Relaxed structures: Zn3InAlSe6

In Zn3InAlSe6, a fraction x of the Se atoms was replaced by S. Every composition used one cell of 11 atoms with 6 of these sites, and the atoms and the lattice relaxed.

Zn3InAlSe6 (R3), relaxed in optB88-vdW (SIESTA):
{"group": "R3", "cell": {"a": 7.017, "c": 19.824}, "sites": [["Al", "3a", 0, 0, 0.8351], ["In", "3a", 0, 0, 0.4991], ["Se", "3a", 0, 0, 0.058], ["Se", "3a", 0, 0, 0.366], ["Se", "3a", 0, 0, 0.7091], ["Se", "9b", 0.0314, 0.3445, 0.8736], ["Zn", "9b", 0.0328, 0.3588, 0.6663]]}

Zn3InAlSe5S (R3), relaxed in PBEsol (our DFT code):
{"group": "R3", "cell": {"a": 6.808, "c": 19.255}, "sites": [["Al", "3a", 0, 0, 0.1681], ["In", "3a", 0, 0, 0.5017], ["S", "3a", 0, 0, 0.29], ["Se", "3a", 0, 0, 0.6355], ["Se", "3a", 0, 0, 0.9433], ["Se", "9b", 0.0123, 0.3648, 0.459], ["Zn", "9b", 0.0124, 0.3649, 0.6659]]}

Zn3InAlSe5S (R3), relaxed in optB88-vdW (SIESTA):
{"group": "R3", "cell": {"a": 6.944, "c": 19.637}, "sites": [["Al", "3a", 0, 0, 0.1679], ["In", "3a", 0, 0, 0.5023], ["S", "3a", 0, 0, 0.2894], ["Se", "3a", 0, 0, 0.6358], ["Se", "3a", 0, 0, 0.9412], ["Se", "9b", 0.0116, 0.3651, 0.4596], ["Zn", "9b", 0.014, 0.3689, 0.6659]]}

Zn3InAlSe3S3 (P1), relaxed in PBEsol (our DFT code):
11
Lattice="3.3508 1.9422 6.2904 -3.3815 1.9407 6.3073 -0.0166 -3.9287 6.3129" pbc="T T T"
Se 0.004 0.026 1.115
Se -0.016 -0.022 6.85
In -0.016 -0.063 9.414
S 2.315 -0.097 10.23
Se -1.255 2.037 10.224
S -1.246 -2.03 10.274
Zn -1.307 -1.865 12.604
Zn 2.205 -0.23 12.555
Zn -0.952 2.004 12.643
S -0.011 -0.028 13.43
Al -0.01 -0.011 15.77

Zn3InAlSe3S3 (P1), relaxed in optB88-vdW (SIESTA):
11
Lattice="3.4187 1.9749 6.4148 -3.4368 1.9724 6.4252 -0.0112 -3.9982 6.4357" pbc="T T T"
Se -0.006 0.033 1.181
Se -0.015 -0.024 6.984
In -0.003 -0.072 9.596
S 2.393 -0.076 10.408
Se -1.274 2.077 10.411
S -1.251 -2.1 10.459
Zn -1.345 -1.891 12.844
Zn 2.252 -0.257 12.784
Zn -0.941 2.045 12.887
S -0.001 -0.034 13.698
Al 0.011 -0.012 16.08

Zn3InAlSeS5 (R3), relaxed in PBEsol (our DFT code):
{"group": "R3", "cell": {"a": 6.638, "c": 18.594}, "sites": [["Al", "3a", 0, 0, 0.8351], ["In", "3a", 0, 0, 0.497], ["S", "3a", 0, 0, 0.3642], ["S", "3a", 0, 0, 0.7098], ["S", "9b", 0.0047, 0.3519, 0.5412], ["Se", "3a", 0, 0, 0.059], ["Zn", "9b", 0.0209, 0.3473, 0.6661]]}

Zn3InAlSeS5 (R3), relaxed in optB88-vdW (SIESTA):
{"group": "R3", "cell": {"a": 6.752, "c": 18.954}, "sites": [["Al", "3a", 0, 0, 0.8355], ["In", "3a", 0, 0, 0.4973], ["S", "3a", 0, 0, 0.3645], ["S", "3a", 0, 0, 0.7104], ["S", "9b", 0.0009, 0.3534, 0.5404], ["Se", "3a", 0, 0, 0.0609], ["Zn", "9b", 0.0233, 0.3487, 0.6657]]}

Zn3InAlS6 (R3), relaxed in optB88-vdW (SIESTA):
{"group": "R3", "cell": {"a": 6.68, "c": 18.86}, "sites": [["Al", "3a", 0, 0, 0.1647], ["In", "3a", 0, 0, 0.5005], ["S", "3a", 0, 0, 0.2901], ["S", "3a", 0, 0, 0.6337], ["S", "3a", 0, 0, 0.9449], ["S", "9b", 0.0055, 0.3607, 0.4596], ["Zn", "9b", 0.0057, 0.3103, 0.0001]]}
